Relaxed structures from a DFT study of one impact of a neutral 25 eV Ar atom on chlorinated monoclinic HfO2(-111), with 2.3 terminal Cl and 6.9 bridging Cl per nm²; incident along the normal, aimed at a point 0.1 Å from the highest atom, on a line that passes 0.07 Å from Cl 2.1 Å above the top and 0.70 Å from Hf 0.2 Å below the top

They can include metastable forms, forms that only their symmetry keeps from distorting, and reference structures, such as a clean host or a free molecule. Many lattices were held, and may come from another functional. Learned potentials proposed many of the starting structures, and made any amorphous part.

A slab after an impact (48 Cl, 72 Hf and 120 O atoms), relaxed in r2SCAN with the first 84 atoms held:
240
Lattice="6.9255 11.0328 0 -16.8154 11.0328 0 0 0 25.3" pbc="T T F"
Cl -1.092 5.788 2.001
Cl -6.699 9.465 2
Cl 5.171 9.465 2
Cl -12.304 13.142 2
Cl -0.433 13.142 2
Cl -6.037 16.821 2.001
Cl -0.351 2.509 2.469
Cl -5.957 6.187 2.468
Cl -11.561 9.863 2.469
Cl 0.31 9.863 2.469
Cl -5.296 13.542 2.469
Cl -10.902 17.22 2.468
Cl -3.926 3.608 2.684
Cl -9.531 7.286 2.684
Cl 2.34 7.286 2.684
Cl -15.136 10.963 2.684
Cl -3.265 10.963 2.684
Cl -8.871 14.641 2.684
Cl 2.283 4.305 2.99
Cl -3.322 7.982 2.99
Cl -8.927 11.66 2.99
Cl 2.943 11.66 2.99
Cl -2.662 15.338 2.99
Cl -8.267 19.015 2.99
Hf -2.276 2.335 4.177
Hf -7.881 6.012 4.177
O -0.821 7.824 4.192
Hf -13.487 9.69 4.177
Hf -1.616 9.69 4.177
O -6.426 11.501 4.192
O 5.445 11.501 4.192
Hf -7.221 13.368 4.177
O -12.03 15.179 4.191
O -0.16 15.179 4.191
Hf -12.826 17.045 4.177
O -5.766 18.857 4.192
Hf -1.853 6.087 4.281
Hf -7.458 9.765 4.281
Hf 4.412 9.765 4.281
Hf -13.063 13.442 4.281
Hf -1.193 13.442 4.281
Hf -6.798 17.12 4.281
O -1.466 4.158 4.473
O -7.071 7.835 4.473
O 4.799 7.835 4.473
O -12.676 11.513 4.472
O -0.806 11.513 4.472
O -6.411 15.19 4.473
Hf 0.519 3.752 4.666
Hf -5.086 7.429 4.666
Hf -10.691 11.107 4.667
Hf 1.179 11.107 4.667
Hf -4.426 14.784 4.666
Hf -10.031 18.462 4.666
O -3.825 5.729 4.76
O -9.43 9.406 4.759
O 2.44 9.406 4.759
O -15.035 13.083 4.759
O -3.165 13.083 4.759
O -8.77 16.761 4.76
Hf -5.153 4.098 4.874
Hf -10.759 7.775 4.874
Hf 1.112 7.775 4.874
Hf -16.364 11.453 4.874
Hf -4.493 11.453 4.874
Hf -10.098 15.131 4.874
O 0.29 5.77 5.121
O -5.314 9.447 5.121
O -10.92 13.125 5.122
O 0.951 13.125 5.122
O -4.655 16.803 5.121
O -10.259 20.48 5.121
O -0.585 2.196 5.509
O -6.19 5.873 5.509
O -11.795 9.551 5.509
O 0.076 9.551 5.509
O -5.53 13.229 5.509
O -11.135 16.906 5.509
O -3.488 2.891 5.671
O -9.093 6.569 5.671
O 2.777 6.569 5.671
O -14.698 10.246 5.671
O -2.827 10.246 5.671
O -8.433 13.924 5.671
O -1.859 6.589 6.421
O 4.446 10.246 6.372
O -7.45 10.261 6.404
O -1.197 13.936 6.396
O -13.045 13.953 6.372
O -6.806 17.63 6.404
O 1.002 3.864 6.74
O 1.681 11.235 6.729
O -4.578 7.54 6.76
O -10.173 11.226 6.759
O -3.931 14.906 6.76
O -9.541 18.586 6.769
O -5.383 3.966 6.99
O -10.974 7.639 6.994
O 0.9 7.648 7.009
O -16.576 11.318 6.997
O -4.719 11.307 6.996
O -10.309 15.004 6.998
Hf -0.179 5.695 7.31
Hf -5.771 9.373 7.291
Hf -11.365 13.065 7.277
Hf 0.499 13.075 7.296
Hf -5.114 16.741 7.292
Hf -10.693 20.42 7.277
O -1.413 4.097 7.503
O -7.02 7.754 7.455
O -12.621 11.448 7.452
O -0.736 11.434 7.511
O -6.359 15.114 7.46
Hf -5.88 5.988 7.62
O 4.844 7.783 7.608
Hf -11.475 9.677 7.628
Hf 0.426 9.663 7.631
Hf -5.214 13.338 7.623
Hf -0.272 2.336 7.696
Hf -3.35 3.465 7.704
Hf -8.947 7.138 7.68
Hf 2.865 7.176 7.748
Hf -14.551 10.826 7.676
Hf -2.668 10.8 7.665
Hf -8.283 14.499 7.677
Hf -10.83 17.044 7.651
O -2.199 1.716 7.817
O -7.815 5.358 7.822
O -13.401 9.047 7.835
O -1.524 9.038 7.812
O -7.141 12.713 7.834
Hf 3.483 11.13 7.905
Hf -13.993 14.78 7.942
O -12.758 16.445 7.859
Hf -2.76 7.399 8.029
Hf -8.371 11.079 8.006
Hf -2.122 14.758 7.995
Hf -7.708 18.45 8.01
O -3.867 5.473 8.322
O -9.454 9.166 8.311
O 2.514 9.257 8.265
O -3.185 12.831 8.296
O -15.02 12.851 8.257
O -8.78 16.533 8.313
O 1.615 5.5 8.485
O -3.972 9.215 8.533
O 2.286 12.936 8.511
O -3.331 16.608 8.54
O -9.575 12.934 8.552
O -8.91 20.27 8.574
O 5.282 10.369 8.831
O -6.703 10.185 8.909
O -12.282 13.923 8.853
O -0.458 13.894 8.889
O -6.034 17.559 8.909
O -1.091 6.542 8.961
O -0.148 2.784 9.728
O -5.819 6.501 9.664
O 0.578 10.128 9.677
O -11.307 10.274 9.651
O -5.098 13.877 9.657
O -10.618 17.563 9.725
O -3.014 3.553 9.82
O -8.628 7.236 9.779
O 2.181 7.39 9.839
O -14.214 10.922 9.768
O -2.421 10.876 9.754
O -7.946 14.613 9.775
O 3.172 11.087 10.046
O -14.403 14.694 10.091
O -3.349 7.258 10.204
O -8.824 11.02 10.193
O -2.62 14.678 10.179
O -8.137 18.38 10.215
Hf -4.186 5.266 10.431
Hf -9.66 9.019 10.429
Hf -15.259 12.718 10.378
Hf -3.43 12.67 10.409
Hf -8.942 16.374 10.423
O -5.443 3.614 10.594
Hf 1.95 5.556 10.623
O -10.995 7.407 10.566
O 4.341 8.702 10.586
Hf -3.549 9.307 10.59
Hf 2.339 9.255 10.554
O -4.76 11.046 10.567
O -16.547 11.077 10.608
Hf -9.073 13.051 10.602
O -10.322 14.805 10.563
Hf -2.834 16.708 10.59
Hf -8.367 20.406 10.636
O -1.583 8.843 10.69
Hf 2.899 13.058 10.668
O -12.752 16.442 10.665
O -13.315 8.977 10.848
Hf 5.229 10.682 10.837
O -7.802 5.238 10.877
O -7.1 12.638 10.861
Hf -12.314 14.454 10.919
Hf -0.486 14.33 11.025
Hf -6.033 18.072 11.048
Hf -1.36 6.858 11.146
Hf -6.736 10.695 11.053
Hf -0.794 10.676 11.076
O -1.515 12.593 11.08
O -13.29 12.688 11.071
O -2.029 1.586 11.19
O 0.097 5.376 11.246
Hf -6.993 7.072 11.205
O -7.768 8.95 11.195
Hf -12.525 10.824 11.157
Hf -6.277 14.446 11.19
O -7.051 16.315 11.191
Hf -11.77 18.036 11.288
O -2.448 5.24 11.432
Hf -1.275 3.542 11.579
Cl 0.998 12.123 12.155
Cl -5.261 8.783 12.323
Cl -10.826 12.535 12.292
Cl -4.546 16.149 12.314
Cl 0.644 8.926 12.4
Cl -10.243 19.995 12.38
Cl 0.835 2.402 12.581
Cl -5.349 5.809 12.65
Cl -10.836 9.551 12.627
Cl -4.592 13.175 12.637
Cl -10.048 16.948 12.709
Cl 2.919 6.895 12.755
Cl 3.588 10.29 12.799
Cl -2.594 10.535 12.821
Cl -3.626 3.009 12.899
Cl -8.881 6.864 12.885
Cl -14.4 10.595 12.864
Cl -8.193 14.261 12.861
Cl -12.923 14.854 13.224
Cl -2.014 7.396 13.373
Cl -7.379 11.016 13.36
Cl -0.969 14.526 13.368
Cl -6.7 18.385 13.353
Cl -1.026 4.23 13.889
